Relaxed structures: Fm-3m Au(111) on I4/mmm Sr2ZnN2(110)

14 cells of Au(111) on 3 of Sr2ZnN2(110), with [3-41] along [3-3-1]; the film is strained by +2.9% and −1.2% in the plane and −1.2% along its normal. The learned potential PET-MAD placed the film on the substrate, for up to three pairs of terminations. DFT then relaxed up to 6 Å on each side of the interface, with the rest of the substrate held and the rest of the film rigid, and the same atoms of each slab alone.

The interface (Au70N54Sr54Zn27), relaxed in r2SCAN+rVV10:
205
Lattice="-8.1484 -6.3919 0 8.1484 -6.3919 0 0 0 48" pbc="T T F"
Zn -2.72 -6.394 7.124
Zn 2.713 -6.394 7.124
Zn -0.004 -0.002 7.124
N -0.002 -10.967 7.234
Sr -5.431 -8.482 7.184
Sr 0.002 -8.482 7.184
Sr 5.434 -8.482 7.184
N -2.728 -8.215 7.234
N 2.705 -8.215 7.234
N -2.718 -4.575 7.234
N 2.714 -4.575 7.234
Sr -5.432 -4.3 7.184
Sr 0 -4.3 7.184
Sr 5.433 -4.3 7.184
N -0.011 -1.823 7.234
N -5.438 -8.214 9.828
N -0.006 -8.214 9.828
N 5.427 -8.214 9.828
Zn -5.434 -6.392 9.826
Zn -0.001 -6.392 9.826
Zn 5.431 -6.392 9.826
N -5.434 -4.572 9.827
N -0.002 -4.572 9.827
N 5.43 -4.572 9.827
Sr -0.001 -10.768 9.866
Sr -2.718 -8.405 9.867
Sr 2.715 -8.405 9.867
Sr -2.717 -4.376 9.866
Sr 2.715 -4.376 9.866
Sr -0.002 -2.014 9.867
N 0 -10.957 12.56
Sr -5.432 -8.414 12.56
Sr 0 -8.414 12.56
Sr 5.432 -8.414 12.56
N -2.716 -8.218 12.56
N 2.716 -8.218 12.56
Zn -2.716 -6.392 12.56
Zn 2.716 -6.392 12.56
N -2.716 -4.566 12.56
N 2.716 -4.566 12.56
Sr -5.432 -4.37 12.56
Sr 0 -4.37 12.56
Sr 5.432 -4.37 12.56
N 0 -1.826 12.56
Zn 0 0 12.56
Sr 0 -10.761 15.276
Sr -2.716 -8.414 15.276
Sr 2.716 -8.414 15.276
N -5.432 -8.218 15.276
N 0 -8.218 15.276
N 5.432 -8.218 15.276
Zn -5.432 -6.392 15.276
Zn 0 -6.392 15.276
Zn 5.432 -6.392 15.276
N -5.432 -4.566 15.276
N 0 -4.566 15.276
N 5.432 -4.566 15.276
Sr -2.716 -4.37 15.276
Sr 2.716 -4.37 15.276
Sr 0 -2.022 15.276
N 0 -10.957 17.993
Sr -5.432 -8.414 17.993
Sr 0 -8.414 17.993
Sr 5.432 -8.414 17.993
N -2.716 -8.218 17.993
N 2.716 -8.218 17.993
Zn -2.716 -6.392 17.993
Zn 2.716 -6.392 17.993
N -2.716 -4.566 17.993
N 2.716 -4.566 17.993
Sr -5.432 -4.37 17.993
Sr 0 -4.37 17.993
Sr 5.432 -4.37 17.993
N 0 -1.826 17.993
Zn 0 0 17.993
Sr 0 -10.761 20.709
Sr -2.716 -8.414 20.709
Sr 2.716 -8.414 20.709
N -5.432 -8.218 20.709
N 0 -8.218 20.709
N 5.432 -8.218 20.709
Zn -5.432 -6.392 20.709
Zn 0 -6.392 20.709
Zn 5.432 -6.392 20.709
N -5.432 -4.566 20.709
N 0 -4.566 20.709
N 5.432 -4.566 20.709
Sr -2.716 -4.37 20.709
Sr 2.716 -4.37 20.709
Sr 0 -2.022 20.709
N 0 -10.957 23.425
Sr -5.432 -8.414 23.425
Sr 0 -8.414 23.425
Sr 5.432 -8.414 23.425
N -2.716 -8.218 23.425
N 2.716 -8.218 23.425
Zn -2.716 -6.392 23.425
Zn 2.716 -6.392 23.425
N -2.716 -4.566 23.425
N 2.716 -4.566 23.425
Sr -5.432 -4.37 23.425
Sr 0 -4.37 23.425
Sr 5.432 -4.37 23.425
N 0 -1.826 23.425
Zn 0 0 23.425
Sr 0.006 -10.767 26.09
Sr -2.712 -8.402 26.145
Sr 2.709 -8.414 26.136
N 0.004 -8.193 26.146
N 5.415 -8.207 26.097
Zn -5.418 -6.4 26.11
Zn 5.421 -6.387 26.075
N -5.394 -4.58 26.104
N 5.417 -4.567 26.09
Sr -2.701 -4.382 26.134
Sr 2.714 -4.382 26.141
Sr 0.002 -1.996 26.147
N -5.431 -8.22 26.152
Zn 0.005 -6.375 26.153
N 0.007 -4.555 26.169
N 0.019 -10.953 28.597
Sr 5.421 -8.384 28.719
Sr 5.457 -4.432 28.727
Sr 0.001 -8.451 28.82
Sr -5.42 -8.411 28.815
N -2.737 -8.255 28.797
N 2.726 -8.301 28.801
N 2.776 -4.581 28.793
N -2.687 -4.527 28.804
Sr -5.43 -4.446 28.757
N -0.068 -1.807 28.777
Sr 0.005 -4.342 28.85
Zn 0.002 -12.749 28.972
Zn -2.702 -6.392 29.085
Zn 2.75 -6.435 29.07
Au 2.931 -8.808 31.046
Au -2.813 -8.745 31.071
Au 3.139 -4.278 31.103
Au -2.7 -3.995 31.089
Au -0.852 -1.521 31.218
Au 4.681 -6.673 31.279
Au 1.443 -6.542 31.441
Au -1.275 -6.429 31.427
Au -4.251 -6.263 31.364
Au -6.831 -5.379 31.418
Au -1.379 -11.405 31.454
Au 0.109 -9.089 31.741
Au 1.936 -1.765 31.715
Au 0.28 -4.046 31.805
Au -3.223 -10.239 33.409
Au 4.438 -8.954 33.38
Au -2.584 -5.222 33.74
Au 1.718 -8.462 33.843
Au -1.521 -8.024 33.82
Au 6.082 -6.596 33.799
Au 3.276 -6.14 33.763
Au -5.416 -4.8 33.793
Au -0.234 -10.719 33.919
Au -4.325 -7.559 33.856
Au -7.346 -6.989 33.892
Au 0.3 -5.812 33.933
Au 2.131 -3.503 33.868
Au -0.967 -2.835 33.861
Au -0.411 -12.403 36.158
Au 1.335 -10.12 36.158
Au -1.575 -9.663 36.158
Au -4.485 -9.207 36.158
Au 3.082 -7.837 36.158
Au 0.171 -7.38 36.158
Au -2.739 -6.924 36.158
Au -5.649 -6.467 36.158
Au 4.828 -5.554 36.158
Au 1.917 -5.098 36.158
Au -0.993 -4.641 36.158
Au -3.903 -4.184 36.158
Au 0.753 -2.358 36.158
Au -2.157 -1.902 36.158
Au 1.155 -11.802 38.497
Au -1.755 -11.345 38.497
Au 2.901 -9.519 38.497
Au -0.009 -9.062 38.497
Au -2.919 -8.606 38.497
Au -5.829 -8.149 38.497
Au 4.647 -7.236 38.497
Au 1.737 -6.779 38.497
Au -1.173 -6.323 38.497
Au -4.083 -5.866 38.497
Au 3.483 -4.497 38.497
Au 0.573 -4.04 38.497
Au -2.337 -3.584 38.497
Au -0.591 -1.301 38.497
Au -0.19 -10.738 40.889
Au -3.1 -10.282 40.889
Au 4.467 -8.912 40.889
Au 1.556 -8.455 40.889
Au -1.354 -7.999 40.889
Au -4.264 -7.542 40.889
Au -7.174 -7.086 40.889
Au 6.213 -6.629 40.889
Au 3.302 -6.173 40.889
Au 0.392 -5.716 40.889
Au -2.518 -5.259 40.889
Au -5.428 -4.803 40.889
Au 2.138 -3.433 40.889
Au -0.772 -2.977 40.889

The strained slab of Fm-3m Au(111) alone (Au70), relaxed in r2SCAN+rVV10:
70
Lattice="-8.1484 -6.3919 0 8.1484 -6.3919 0 0 0 23.04" pbc="T T F"
Au 1.062 -11.785 6.83
Au -1.848 -11.328 6.83
Au 2.809 -9.503 6.83
Au -0.1 -9.046 6.831
Au -3.011 -8.589 6.83
Au -5.921 -8.133 6.83
Au 4.556 -7.219 6.83
Au 1.645 -6.763 6.83
Au -1.266 -6.306 6.83
Au -4.175 -5.85 6.83
Au 3.391 -4.48 6.83
Au 0.481 -4.024 6.83
Au -2.429 -3.566 6.83
Au -0.683 -1.284 6.83
Au -0.259 -10.726 9.196
Au -3.169 -10.27 9.196
Au 4.396 -8.899 9.197
Au 1.486 -8.443 9.196
Au -1.424 -7.987 9.196
Au -4.333 -7.53 9.196
Au -7.243 -7.074 9.196
Au 6.144 -6.617 9.196
Au 3.233 -6.16 9.196
Au 0.322 -5.703 9.196
Au -2.588 -5.247 9.196
Au -5.498 -4.791 9.196
Au 2.069 -3.421 9.196
Au -0.841 -2.964 9.196
Au -0.413 -12.414 11.523
Au 1.333 -10.131 11.523
Au -1.577 -9.675 11.523
Au -4.488 -9.218 11.523
Au 3.079 -7.848 11.523
Au 0.169 -7.392 11.523
Au -2.741 -6.935 11.523
Au -5.652 -6.479 11.523
Au 4.825 -5.566 11.523
Au 1.915 -5.109 11.523
Au -0.995 -4.652 11.523
Au -3.906 -4.196 11.523
Au 0.751 -2.37 11.523
Au -2.159 -1.913 11.523
Au 1.152 -11.813 13.862
Au -1.758 -11.357 13.862
Au 2.898 -9.53 13.862
Au -0.012 -9.074 13.862
Au -2.922 -8.617 13.862
Au -5.832 -8.161 13.862
Au 4.644 -7.247 13.862
Au 1.734 -6.791 13.862
Au -1.176 -6.334 13.862
Au -4.086 -5.878 13.862
Au 3.48 -4.508 13.862
Au 0.57 -4.051 13.862
Au -2.34 -3.595 13.862
Au -0.594 -1.312 13.862
Au -0.193 -10.749 16.254
Au -3.103 -10.293 16.254
Au 4.464 -8.923 16.254
Au 1.554 -8.467 16.254
Au -1.357 -8.01 16.254
Au -4.267 -7.554 16.254
Au -7.177 -7.097 16.254
Au 6.21 -6.64 16.254
Au 3.3 -6.184 16.254
Au 0.389 -5.727 16.254
Au -2.521 -5.271 16.254
Au -5.431 -4.814 16.254
Au 2.136 -3.445 16.254
Au -0.775 -2.988 16.254
